Relaxed structures from a DFT study of gaseous As4; name: tetraarsenic

They can include metastable forms and fragments. An ion may have rearranged or come apart. Learned potentials proposed many of the starting structures.

The neutral form of the molecule with SMILES [As]12[As]3[As]1[As]23 (4 As atoms, singlet), relaxed in ωB97X-D3(BJ):
4
pbc="F F F"
As -0.984 0.038 -1.085
As 0.635 1.314 0.13
As 1.02 -1.008 -0.301
As -0.671 -0.344 1.256

The cation of the molecule with SMILES [As]12[As]3[As]1[As]23 (4 As atoms, charge +1, doublet), relaxed in ωB97X-D3(BJ):
4
pbc="F F F"
As -0.905 0.057 -1.182
As 0.511 1.39 0.156
As 0.956 -1.1 -0.308
As -0.563 -0.347 1.335

The anion of the molecule with SMILES [As]12[As]3[As]1[As]23 (4 As atoms, charge -1, doublet), relaxed in ωB97X-D3(BJ):
4
pbc="F F F"
As -0.909 0.12 -1.379
As 0.517 1.285 0.163
As 0.92 -1.003 -0.302
As -0.527 -0.402 1.518
